Relaxed structures from a DFT study of a Si vacancy near the interface of HfO2/SiO2 on Si0.75Ge0.25(001) strained to Si

They can include metastable forms and reference structures, such as a clean host or a free molecule. Learned potentials proposed many of the starting structures, and made any amorphous part.

A periodic cell (Ge22H4Hf33O130Si99, charge -1, net moment 1 μB), relaxed in r2SCAN:
288
Lattice="10.8885 0 0 0 10.8885 0 1.0626 -0.3853 38.1647" pbc="T T T"
O 2.796 2.747 0.075
O 8.261 8.12 0.12
Si 4.007 3.837 0.238
Si 9.433 9.247 0.213
Si 1.551 1.727 0.335
Si 1.952 7.034 0.304
Si 4.017 9.369 0.3
Si 7.16 6.96 0.407
Si 7.457 1.776 0.498
Si 9.09 3.547 0.499
Si 0.19 8.107 1.511
Ge 2.771 0.033 1.559
Si 8.459 0.023 1.648
Si 5.624 2.741 1.619
Si 3.016 5.479 1.65
Ge 5.535 8.15 1.64
Ge 8.247 5.365 1.744
Ge 10.903 2.725 1.772
Si 4.236 1.352 2.955
Ge 1.498 4.186 3.011
Si 9.748 6.766 2.976
Si 1.458 9.496 2.985
Ge 6.961 9.586 2.985
Si 6.856 4.064 3.146
Si 4.275 6.779 3.124
Si 9.705 1.27 3.188
Si 5.549 0.013 4.39
Ge 2.869 2.709 4.373
Si 8.277 2.684 4.447
Si 0.135 5.481 4.449
Ge 8.338 8.129 4.367
Si 2.845 8.171 4.385
Si 5.583 5.438 4.528
Si 0.188 10.814 4.485
Si 1.517 1.342 5.816
Si 6.904 1.335 5.78
Si 4.191 4.073 5.808
Si 9.658 4.077 5.796
Si 1.496 6.827 5.776
Si 6.968 6.798 5.839
Si 4.214 9.523 5.785
Si 9.67 9.492 5.796
Si 2.887 0.014 7.183
Ge 8.275 -0.04 7.167
Ge 5.534 2.68 7.178
Si 11.021 2.708 7.166
Ge 2.832 5.449 7.179
Si 8.326 5.445 7.198
Ge 10.993 8.12 7.196
Si 5.581 8.164 7.179
Si 9.657 1.35 8.533
Si 4.203 1.33 8.623
Si 1.455 4.08 8.563
Ge 6.917 4.085 8.573
Si 4.24 6.793 8.56
Si 9.632 6.785 8.628
Ge 1.489 9.547 8.569
Si 6.925 9.483 8.599
Si 10.944 -0.013 9.929
Si 2.841 2.758 9.925
Si 5.597 -0.028 9.967
Ge 8.294 2.668 9.972
Si 10.995 5.418 9.959
Si 5.552 5.452 9.969
Ge 2.882 8.145 9.973
Si 8.259 8.134 10.012
Si 1.443 1.371 11.182
Si 9.591 4.126 11.312
Si 1.445 6.802 11.328
Si 4.298 9.489 11.346
Si 6.916 1.302 11.406
Si 4.207 4.096 11.358
Si 6.945 6.705 11.377
Si 9.588 9.561 11.384
Ge 2.865 0.065 12.525
Ge 10.904 2.64 12.579
Si 5.59 2.721 12.703
Si 2.831 5.497 12.691
Si 10.976 8.183 12.681
Ge 5.611 8.077 12.807
Si 8.236 -0.015 12.882
Ge 8.09 5.185 12.852
Ge 1.416 4.062 13.905
Si 1.484 9.616 13.9
Si 4.228 1.326 14.048
Si 9.572 6.812 13.963
Si 9.461 1.544 14.169
Si 4.162 6.742 14.206
Ge 6.939 9.438 14.407
O 5.03 5.558 15.001
Si 2.574 2.503 15.189
Si 10.783 5.298 15.196
Si 11.247 0.29 15.324
Si 3.149 8.715 15.346
Si 8.249 3.458 15.381
Si 4.943 10.384 15.385
O 1.485 1.408 15.744
Si 8.227 7.744 15.674
O 9.605 4.317 15.841
Si 6.331 5.176 15.941
O 7.149 6.589 16.1
H 0.681 5.943 16.274
O 3.108 3.282 16.515
O 7.994 2.43 16.67
O 11.094 10.32 16.733
H 5.139 -0.074 16.803
O 2.377 8.674 16.831
O 8.951 8.081 17.132
Si 1.226 9.463 17.674
Si 2.705 3.497 18.057
O 1.176 4.087 18.198
Si 5.55 4.692 18.198
Si 7.955 2.712 18.25
O 10.106 5.964 18.252
Si 9.818 7.551 18.398
O 11.207 8.379 18.473
O 6.557 3.461 18.603
O 3.958 4.417 18.573
O 9.36 3.458 18.662
O 1.998 10.417 18.742
O 2.795 2.08 18.825
Si 10.604 4.521 18.814
O 7.758 1.331 19.043
O 6.031 5.727 19.399
Si 2.129 0.868 19.64
O 9.023 7.775 19.835
O 0.616 1.353 20.03
O 6.777 10.029 20.135
Si 7.659 0.492 20.401
O 10.833 4.708 20.401
O 9.233 0.19 20.726
Si 6.446 5.21 20.888
O 2.978 0.592 20.99
Si 10.495 1.038 21.225
O 7.891 4.556 21.209
Si 9.232 7.996 21.425
Hf 6.06 8.763 21.439
O 5.324 4.186 21.518
O 7.123 1.216 21.743
O 6.433 6.646 21.679
O 3.278 5.755 21.812
O 10.385 8.962 21.833
Hf 9.769 4.463 21.968
O 10.097 2.408 22.082
O 4.208 8.216 22.058
O 2.899 3.143 22.288
Si 3.941 4.363 22.307
O 9.377 6.573 22.257
O 1.602 7.709 22.302
O 7.886 8.554 22.255
O 11.226 0.305 22.479
Si 3.059 7.179 22.526
O 5.475 10.243 22.705
Hf 3.168 1.036 22.897
O 11.338 4.816 23.304
Hf 0.764 9.241 23.297
O 2.668 9.955 23.436
Hf 7.617 6.603 23.488
Hf 6.627 0.841 23.635
O 4.934 1.922 23.698
O 1.661 1.838 23.912
O 3.9 4.58 23.976
O 6.51 4.972 23.98
Hf 10.499 1.55 24.104
O 8.903 4.845 24.111
O 8.461 1.959 24.151
O 3.385 7.187 24.202
O 5.922 7.583 24.217
Hf 1.903 3.843 24.323
Hf 4.502 9.18 24.265
O 11.51 7.825 24.822
Hf 10.469 6.029 24.881
O 8.767 7.433 24.944
O 10.687 10.605 24.874
O 6.27 10.142 25.022
Hf 5.078 5.898 25.139
O 3.761 0.326 25.231
Hf 7.548 3.582 25.165
O 11.039 3.072 25.411
O 1.418 5.476 25.624
O 6.614 1.661 25.667
Hf 4.574 2.177 25.847
O 2.763 3.02 26.056
O 5.628 3.992 26.096
Hf 2.202 7.311 26.165
O 3.757 8.765 26.176
O 6.735 6.259 26.483
O 3.797 6.007 26.663
O 8.651 9.754 26.664
O 9.828 5.983 26.761
Hf 6.873 -0.25 26.882
Hf 8.336 7.568 26.932
Hf 10.567 10.415 26.932
O 1.498 0.77 27
O 1.322 9.114 27.024
O 8.032 3.741 27.062
Hf 3.065 10.466 27.057
O 9.96 1.443 27.179
Hf 0.977 2.709 27.301
O 4.727 0.902 27.506
O 6.525 8.825 27.703
Hf 6.541 4.901 28.043
O 1.986 6.899 28.226
O 10.007 7.928 28.176
O 7.296 1.123 28.329
O 10.423 3.899 28.354
Hf 8.911 2.479 28.528
O 2.267 3.782 28.473
O 4.93 3.678 28.627
Hf 3.417 5.457 28.65
O 8.057 6.154 28.701
Hf 9.988 5.839 28.902
O 5.255 6.389 28.999
O 2.805 9.711 29.027
O 10.651 10.323 29.016
Hf 0.864 8.497 29.131
Hf 5.622 1.869 29.347
O 0.942 1.854 29.498
Hf 5.782 8.33 29.53
O 7.324 3.445 29.553
O 5.438 10.489 29.82
O 3.748 1.502 30.042
Hf 2.373 2.958 30.35
O 11.098 6.919 30.266
O 9.298 1.861 30.425
O 2.921 5.103 30.533
O 7.396 8.189 30.509
Hf 10.917 0.473 30.733
Hf 3.636 10.361 30.678
O 9.551 4.649 30.885
O 4.43 8.467 31.044
O 0.924 9.345 31.04
O 5.863 2.492 31.391
Hf 7.942 3.225 31.544
O 1.96 0.84 31.746
O 1.065 3.673 31.803
Si 10.585 4.487 32.108
Si 7.72 8.381 32.08
O 3.51 3.364 32.219
O 7.077 4.909 32.214
O 9.179 7.815 32.342
Hf 11.171 7.854 32.297
O 9.893 0.073 32.425
O 2.399 7.2 32.408
O 7.475 9.929 32.454
Hf 2.521 5.169 32.608
Si 4.84 2.586 32.664
O 7.816 1.682 32.77
O 11.241 5.797 32.774
O 6.509 7.569 32.896
O 3.216 9.82 32.854
O 4.267 1.098 33.025
Si 8.418 0.223 33.068
Si 2.752 0.459 33.14
O 4.725 5.926 33.078
Hf 4.057 7.935 33.113
O 9.755 3.57 33.202
Si 6.375 5.917 33.228
O 5.433 3.303 34.004
O 11.179 8.707 34.088
O 1.915 0.762 34.449
O 2.443 5.169 34.567
O 7.174 5.812 34.645
O 8.259 0.04 34.69
Si 9.966 3.411 34.868
O 3.415 7.577 34.966
O 11.495 2.864 35.199
O 8.772 2.479 35.395
O 9.622 4.889 35.408
O 9.243 7.44 35.385
O 3.472 2.512 35.469
Si 5.099 2.771 35.53
Si 10.74 8.113 35.518
O 6.179 1.537 35.644
Si 1.939 1.937 35.58
Si 8.471 6.033 35.612
Si 2.432 6.418 35.594
Si 7.791 1.211 35.702
O 11.81 6.949 35.854
O 5.42 3.752 36.792
O 10.788 9.173 36.777
O 1.827 1.242 37.035
O 2.819 5.836 37.063
O 7.844 5.953 37.104
O 8.102 0.745 37.204
H 10.642 3.585 37.337
H 5.731 9.559 37.257
O 3.962 7.891 37.978

A periodic cell (Ge22H4Hf33O130Si99, charge -1, net moment 1 μB), relaxed in r2SCAN:
288
Lattice="10.8885 0 0 0 10.8885 0 1.0626 -0.3853 38.1647" pbc="T T T"
O 2.871 2.722 0.08
O 8.342 8.093 0.129
Si 4.071 3.826 0.246
Si 9.499 9.237 0.223
Si 1.616 1.714 0.343
Si 2.022 7.029 0.31
Si 4.099 9.354 0.321
Si 7.225 6.95 0.42
Si 7.52 1.767 0.51
Si 9.163 3.533 0.516
Si 0.268 8.103 1.528
Ge 2.847 0.021 1.573
Si 5.699 2.736 1.642
Si 8.531 0.011 1.66
Si 3.086 5.467 1.66
Ge 5.616 8.141 1.669
Ge 0.092 2.712 1.79
Ge 8.321 5.356 1.755
Si 4.319 1.333 2.977
Ge 1.584 4.164 3.032
Si 9.832 6.747 2.993
Si 1.548 9.479 3.009
Ge 7.05 9.57 3.012
Si 4.361 6.758 3.143
Si 9.794 1.246 3.204
Si 6.948 4.053 3.171
Si 5.641 -0.003 4.416
Ge 2.96 2.691 4.403
Ge 8.431 8.113 4.393
Si 2.943 8.153 4.412
Si 8.383 2.671 4.466
Si 0.224 5.459 4.47
Si 0.286 10.799 4.512
Si 5.676 5.427 4.558
Si 7.005 1.331 5.792
Si 9.777 4.041 5.839
Si 4.286 4.057 5.836
Si 1.594 6.799 5.793
Si 4.322 9.496 5.822
Si 9.77 9.473 5.821
Si 1.623 1.316 5.857
Si 7.073 6.78 5.877
Si 3.005 -0.009 7.227
Ge 8.388 -0.03 7.177
Si 0.268 2.685 7.237
Ge 5.639 2.668 7.199
Ge 2.926 5.429 7.214
Si 8.434 5.407 7.228
Ge 0.208 8.087 7.211
Si 5.693 8.145 7.233
Si 9.769 1.326 8.584
Ge 7.015 4.063 8.614
Si 9.77 6.723 8.646
Si 4.34 6.754 8.603
Ge 1.602 9.499 8.586
Si 7.054 9.506 8.615
Si 4.338 1.316 8.662
Si 1.62 4.042 8.656
Si 11.077 -0.058 9.951
Si 5.741 -0.012 10.019
Ge 8.391 2.649 10.019
Si 3.058 2.743 10.043
Si 5.642 5.412 10.027
Si 11.123 5.365 10.029
Ge 2.99 8.113 10.014
Si 8.406 8.129 9.96
Si 1.59 1.329 11.187
Si 7.022 6.796 11.294
Si 4.396 9.511 11.344
Si 9.664 4.103 11.378
Si 1.617 6.715 11.392
Si 9.759 9.453 11.38
Si 7.06 1.296 11.509
Si 4.47 4.029 11.584
Ge 3.004 0.064 12.584
Ge 11.012 2.554 12.564
Si 11.142 8.092 12.731
Si 2.982 5.419 12.82
Ge 8.139 5.35 12.783
Ge 5.694 8.106 12.776
Si 8.381 10.741 12.831
Si 5.96 2.699 13.096
Ge 1.447 3.982 13.948
Si 1.724 9.483 13.923
Si 9.653 6.811 14.011
Si 9.823 1.145 14.093
Si 4.341 1.303 14.154
Si 4.356 6.741 14.251
Ge 7.019 9.461 14.375
Si 7.401 3.699 14.965
Si 10.41 4.882 15.017
O 9.081 3.876 15.059
Si 0.612 0.082 15.338
Si 2.63 2.457 15.268
Si 3.333 8.633 15.416
Si 5.057 10.353 15.464
Si 6.029 5.594 15.568
Si 8.271 7.815 15.638
O 1.619 1.284 15.814
O 7.115 6.733 16.04
O 7.348 2.639 16.327
H 10.848 5.055 16.397
O 3.045 3.3 16.604
O 11.227 10.155 16.741
H 5.328 -0.155 16.881
O 5.146 5.353 16.941
O 2.516 8.549 16.889
O 8.963 8.144 17.108
Si 1.319 9.293 17.715
Si 7.603 2.768 17.928
Si 2.501 3.396 18.118
O 9.075 3.471 18.235
O 0.956 3.926 18.181
O 9.959 5.937 18.203
Si 5.17 4.699 18.394
Si 9.781 7.53 18.364
O 6.279 3.527 18.497
O 11.248 8.213 18.456
Si 10.348 4.425 18.651
O 7.525 1.4 18.819
O 2.643 1.928 18.765
O 3.643 4.323 18.838
O 1.993 10.244 18.849
O 5.763 5.725 19.515
Si 2.034 0.753 19.664
O 8.96 7.793 19.778
O 11.406 1.241 20.02
O 6.629 10.099 20.046
Si 7.48 0.605 20.233
O 10.497 4.514 20.256
O 9.053 0.301 20.577
O 2.885 0.588 21.028
Si 6.309 5.23 20.962
Si 10.338 1.039 21.186
O 7.755 4.571 21.221
Si 9.153 8.016 21.368
Hf 5.978 8.823 21.375
O 6.96 1.302 21.612
O 5.234 4.169 21.597
O 6.337 6.687 21.705
O 3.214 5.782 21.81
O 10.324 8.969 21.75
Hf 9.64 4.46 21.948
O 9.992 2.416 22.053
O 4.142 8.255 22.057
O 9.281 6.595 22.21
O 7.807 8.602 22.179
O 2.784 3.174 22.314
Si 3.837 4.385 22.338
O 1.532 7.73 22.28
O 10.999 0.291 22.473
Si 2.991 7.21 22.514
O 5.402 10.284 22.654
Hf 3.087 1.055 22.921
O 11.238 4.83 23.26
Hf 0.667 9.256 23.264
O 2.562 9.975 23.427
Hf 6.545 0.909 23.541
Hf 7.539 6.648 23.476
O 4.855 1.972 23.673
O 1.536 1.831 23.874
O 3.798 4.611 23.998
O 6.427 5.016 23.97
Hf 10.39 1.555 24.085
O 8.357 2.003 24.088
O 8.813 4.883 24.098
O 3.317 7.218 24.187
O 5.856 7.624 24.234
Hf 4.44 9.21 24.23
Hf 1.793 3.849 24.299
O 11.432 7.846 24.793
Hf 10.392 6.05 24.855
O 8.703 7.473 24.923
O 10.607 10.619 24.872
O 6.203 10.203 24.96
Hf 5.003 5.934 25.134
O 3.684 0.364 25.186
Hf 7.461 3.619 25.153
O 10.953 3.093 25.394
O 6.54 1.702 25.626
O 1.344 5.501 25.587
Hf 4.508 2.211 25.826
O 2.678 3.025 26.024
O 5.55 4.026 26.089
Hf 2.129 7.337 26.136
O 3.69 8.798 26.14
O 6.677 6.28 26.477
O 8.581 9.78 26.644
O 3.722 6.042 26.652
O 9.762 6.011 26.74
Hf 6.802 -0.216 26.83
Hf 8.274 7.597 26.914
Hf 10.501 10.428 26.922
O 1.432 0.787 26.989
O 7.964 3.763 27.046
O 1.26 9.133 27.003
Hf 3.003 10.49 27.029
O 9.899 1.46 27.165
Hf 0.915 2.728 27.284
O 4.666 0.919 27.473
O 6.454 8.863 27.673
Hf 6.487 4.927 28.043
O 1.911 6.914 28.203
O 9.95 7.96 28.154
O 7.233 1.15 28.289
O 10.362 3.921 28.334
Hf 8.851 2.5 28.51
O 2.215 3.808 28.451
O 4.879 3.698 28.628
Hf 3.356 5.49 28.635
O 8.006 6.178 28.697
Hf 9.938 5.865 28.881
O 5.2 6.419 28.982
O 2.762 9.728 28.997
O 10.604 10.344 29.011
Hf 0.814 8.52 29.113
Hf 5.576 1.884 29.338
O 0.905 1.882 29.493
O 7.281 3.47 29.546
Hf 5.745 8.363 29.514
O 5.387 10.513 29.806
O 3.703 1.517 30.027
O 11.045 6.947 30.25
Hf 2.343 2.986 30.332
O 9.252 1.871 30.403
O 2.874 5.129 30.519
O 7.36 8.23 30.496
Hf 10.884 0.497 30.721
Hf 3.578 10.373 30.66
O 9.53 4.654 30.888
O 4.392 8.488 31.026
O 0.914 9.365 31.024
O 5.843 2.493 31.382
Hf 7.917 3.239 31.535
O 1.933 0.855 31.746
O 1.051 3.686 31.804
Si 10.569 4.498 32.108
Si 7.698 8.413 32.067
O 3.506 3.393 32.2
O 7.065 4.922 32.221
O 9.161 7.853 32.325
Hf 11.154 7.873 32.287
O 9.874 0.093 32.416
O 2.384 7.214 32.403
O 7.452 9.958 32.454
Hf 2.506 5.185 32.605
Si 4.825 2.601 32.66
O 7.806 1.708 32.777
O 11.225 5.816 32.761
O 3.195 9.837 32.845
O 6.497 7.59 32.887
O 4.243 1.119 33.022
Si 8.403 0.246 33.069
Si 2.732 0.475 33.136
O 4.72 5.947 33.08
Hf 4.043 7.953 33.103
O 9.76 3.58 33.214
Si 6.371 5.939 33.233
O 5.43 3.308 34.001
O 11.18 8.708 34.085
O 1.914 0.776 34.458
O 2.442 5.183 34.565
O 7.18 5.84 34.648
O 8.267 0.055 34.691
Si 9.98 3.423 34.878
O 3.414 7.596 34.96
O 11.509 2.876 35.217
O 8.79 2.489 35.41
O 9.63 4.901 35.416
O 9.254 7.454 35.393
O 3.487 2.526 35.479
Si 5.115 2.778 35.534
Si 10.754 8.119 35.523
O 6.197 1.544 35.649
Si 1.955 1.947 35.595
Si 8.481 6.047 35.618
Si 2.443 6.429 35.597
Si 7.81 1.221 35.716
O 11.82 6.951 35.86
O 5.456 3.756 36.795
O 10.825 9.177 36.783
O 1.87 1.246 37.05
O 2.852 5.853 37.062
O 7.87 5.963 37.118
O 8.132 0.752 37.216
H 5.821 9.544 37.281
H 10.713 3.575 37.354
O 4.053 7.871 37.99

A periodic cell (Ge22H4Hf33O130Si99, charge -1, net moment 1 μB), relaxed in r2SCAN:
288
Lattice="10.8885 0 0 0 10.8885 0 1.0626 -0.3853 38.1647" pbc="T T T"
O 2.795 2.769 0.061
O 8.262 8.14 0.108
Si 4.005 3.859 0.236
Si 9.433 9.269 0.212
Si 1.552 1.75 0.335
Si 1.951 7.058 0.309
Si 4.014 9.393 0.295
Si 7.162 6.984 0.407
Si 7.454 1.801 0.502
Si 9.088 3.572 0.499
Si 0.19 8.133 1.515
Si 8.46 0.047 1.646
Ge 2.772 0.058 1.559
Si 5.621 2.766 1.62
Si 3.019 5.504 1.649
Ge 5.536 8.179 1.634
Ge 8.248 5.393 1.746
Ge 10.906 2.753 1.767
Si 4.231 1.379 2.96
Ge 1.5 4.213 3.008
Si 9.748 6.793 2.983
Si 1.459 9.525 2.986
Ge 6.961 9.613 2.983
Si 6.854 4.092 3.144
Si 4.28 6.809 3.12
Si 9.709 1.296 3.182
Si 5.551 0.041 4.389
Ge 2.864 2.739 4.379
Si 8.284 2.713 4.437
Si 2.851 8.2 4.382
Ge 8.337 8.16 4.37
Si 0.189 -0.044 4.485
Si 0.142 5.506 4.451
Si 5.585 5.471 4.527
Si 1.503 1.379 5.823
Si 6.913 1.37 5.769
Si 4.189 4.11 5.805
Si 9.663 4.099 5.794
Si 6.97 6.83 5.842
Si 1.504 6.855 5.774
Si 4.218 9.549 5.785
Si 9.672 9.524 5.798
Ge 8.279 -0.001 7.165
Si 2.889 0.052 7.168
Ge 5.554 2.729 7.157
Si 11.006 2.738 7.194
Ge 2.83 5.48 7.19
Si 8.339 5.474 7.189
Ge 10.996 8.142 7.19
Si 5.583 8.192 7.189
Ge 1.49 9.581 8.548
Si 4.218 1.379 8.578
Si 9.623 1.388 8.571
Si 1.447 4.119 8.582
Ge 6.931 4.131 8.57
Si 4.249 6.811 8.576
Si 9.648 6.799 8.629
Si 6.937 9.523 8.595
Si 5.617 0.049 9.928
Si 10.94 0.003 9.922
Si 2.901 2.824 9.894
Ge 8.238 2.704 10.025
Si 10.975 5.435 10.011
Si 5.579 5.479 9.987
Ge 2.876 8.182 9.956
Si 8.269 8.15 9.992
Si 1.494 1.406 11.083
Si 1.456 6.848 11.341
Si 4.317 9.557 11.265
Si 4.3 4.067 11.382
Si 9.511 4.173 11.387
Si 6.982 6.745 11.392
Si 9.594 9.551 11.381
Si 6.752 1.433 11.468
Ge 2.888 0.105 12.456
Ge 11.002 2.696 12.467
Si 2.973 5.582 12.607
Si 8.115 -0.014 12.739
Ge 5.636 8.193 12.732
Si 10.971 8.179 12.759
Si 5.659 2.925 13.005
Ge 7.969 5.211 13.002
Ge 1.523 4.169 13.762
Si 9.708 1.224 13.87
Si 1.653 9.58 13.854
Si 9.591 6.768 14.039
Si 4.095 1.341 14.06
Si 4.223 6.876 14.159
Ge 6.949 9.539 14.375
Si 0.454 0.129 15.211
Si 2.394 2.56 15.178
Si 11.009 5.34 15.205
Si 5.949 5.682 15.309
Si 3.252 8.728 15.323
Si 4.945 10.451 15.382
Si 8.224 7.827 15.625
O 0.863 1.779 15.748
Si 9.945 2.504 15.72
O 6.999 6.798 15.933
O 10.197 4.075 15.993
H 0.973 6.005 16.222
O 2.948 3.255 16.532
O 5.249 5.216 16.748
O 11.267 10.308 16.7
H 5.168 -0.022 16.802
O 2.463 8.595 16.805
O 8.977 1.97 16.917
O 8.903 8.047 17.136
O 6.886 3.484 17.744
Si 1.314 9.363 17.655
Si 2.751 3.328 18.121
Si 5.611 4.456 18.102
Si 8.229 2.681 18.183
O 10.194 5.938 18.183
O 1.307 4.062 18.41
Si 9.824 7.51 18.351
O 11.215 8.324 18.398
O 2.735 1.832 18.703
O 4.158 3.942 18.677
O 2.035 10.221 18.832
O 9.457 3.527 18.855
Si 10.721 4.583 18.908
O 7.607 1.577 19.178
O 6.195 5.34 19.343
Si 2.13 0.711 19.668
O 9.048 7.712 19.802
O 0.627 1.239 20.033
O 6.732 10.105 20.135
Si 7.612 0.568 20.427
O 10.894 4.894 20.478
O 9.193 0.233 20.655
Si 6.462 5.124 20.917
O 2.987 0.55 21.028
Si 10.473 1.017 21.218
O 7.894 4.514 21.334
Si 9.246 7.971 21.386
Hf 6.049 8.787 21.42
O 5.323 4.141 21.568
O 6.411 6.629 21.566
O 7.123 1.226 21.811
O 3.295 5.741 21.808
O 10.389 8.956 21.777
Hf 9.802 4.458 21.992
O 4.202 8.216 22.038
O 10.121 2.41 22.053
O 7.882 8.531 22.195
O 2.893 3.126 22.309
Si 3.933 4.347 22.332
O 9.387 6.574 22.259
O 1.599 7.693 22.291
O 11.148 0.277 22.496
Si 3.06 7.169 22.513
O 5.467 10.243 22.717
Hf 3.181 1.024 22.937
O 11.348 4.81 23.33
Hf 0.747 9.219 23.281
Hf 7.611 6.589 23.438
O 2.644 9.938 23.443
Hf 6.621 0.828 23.684
O 4.942 1.931 23.729
O 1.645 1.815 23.909
O 3.885 4.578 23.994
O 6.508 4.977 23.973
Hf 10.489 1.529 24.115
O 8.909 4.832 24.103
O 8.46 1.953 24.162
O 3.382 7.184 24.191
O 5.919 7.574 24.167
Hf 1.896 3.823 24.348
Hf 4.491 9.165 24.258
O 11.496 7.814 24.812
Hf 10.456 6.024 24.886
O 8.732 7.409 24.925
O 10.677 10.588 24.886
O 6.248 10.123 25.047
Hf 5.079 5.902 25.135
O 3.746 0.331 25.215
Hf 7.549 3.582 25.159
O 11.037 3.053 25.422
O 1.406 5.468 25.642
O 6.62 1.65 25.693
Hf 4.578 2.177 25.873
O 2.76 3.001 26.071
O 5.628 3.991 26.082
Hf 2.193 7.301 26.164
O 3.75 8.757 26.167
O 6.714 6.263 26.485
O 3.793 6.003 26.657
O 8.633 9.745 26.665
O 9.809 5.982 26.759
Hf 6.852 -0.261 26.908
Hf 8.321 7.563 26.925
Hf 10.551 10.4 26.942
O 1.485 0.757 27.002
O 1.313 9.102 27.019
Hf 3.052 10.455 27.048
O 8.026 3.741 27.057
O 9.948 1.431 27.19
Hf 0.966 2.695 27.32
O 4.725 0.871 27.505
O 6.514 8.809 27.714
Hf 6.532 4.895 28.04
O 1.984 6.896 28.226
O 10.001 7.929 28.167
O 7.29 1.115 28.345
O 10.412 3.899 28.354
Hf 8.9 2.478 28.532
O 2.259 3.777 28.478
O 4.926 3.653 28.601
Hf 3.406 5.452 28.648
O 8.044 6.156 28.696
Hf 9.975 5.839 28.904
O 5.247 6.372 29.003
O 2.797 9.708 29.019
O 10.643 10.317 29.023
Hf 0.858 8.493 29.132
Hf 5.617 1.862 29.36
O 0.938 1.851 29.495
Hf 5.774 8.315 29.54
O 7.316 3.449 29.553
O 5.43 10.481 29.825
O 3.741 1.498 30.041
O 11.09 6.919 30.262
O 9.297 1.867 30.425
Hf 2.366 2.955 30.358
O 2.923 5.097 30.533
O 7.389 8.185 30.516
Hf 10.912 0.473 30.738
Hf 3.624 10.354 30.675
O 9.544 4.658 30.881
O 4.413 8.46 31.041
O 0.927 9.346 31.04
O 5.853 2.5 31.391
Hf 7.937 3.232 31.549
O 1.955 0.845 31.746
O 1.056 3.677 31.8
Si 10.577 4.493 32.105
Si 7.715 8.382 32.087
O 3.5 3.363 32.224
O 7.07 4.915 32.214
O 9.175 7.817 32.342
Hf 11.168 7.859 32.304
O 9.885 0.075 32.424
O 2.393 7.201 32.41
O 7.47 9.93 32.458
Hf 2.516 5.172 32.614
Si 4.834 2.589 32.669
O 7.807 1.683 32.762
O 11.236 5.802 32.773
O 3.211 9.824 32.85
O 6.5 7.573 32.9
O 4.265 1.099 33.023
Si 8.411 0.227 33.072
Si 2.749 0.464 33.141
O 4.719 5.929 33.08
Hf 4.051 7.938 33.119
O 9.743 3.578 33.196
Si 6.368 5.919 33.234
O 5.431 3.312 34.002
O 11.174 8.718 34.085
O 1.911 0.769 34.447
O 2.437 5.178 34.57
O 7.17 5.817 34.646
O 8.252 0.051 34.692
Si 9.96 3.421 34.867
O 3.407 7.586 34.965
O 11.489 2.872 35.188
O 8.761 2.492 35.386
O 9.619 4.902 35.4
O 9.237 7.453 35.377
O 3.467 2.525 35.458
Si 5.094 2.784 35.532
Si 10.733 8.127 35.52
O 6.171 1.547 35.642
Si 1.935 1.947 35.579
Si 8.469 6.045 35.614
Si 2.423 6.428 35.6
Si 7.784 1.224 35.706
O 11.8 6.958 35.847
O 5.418 3.771 36.785
O 10.789 9.19 36.771
O 1.826 1.257 37.033
O 2.811 5.855 37.068
O 7.846 5.968 37.105
O 8.1 0.766 37.207
H 5.722 9.583 37.247
H 10.632 3.606 37.331
O 3.959 7.913 37.972
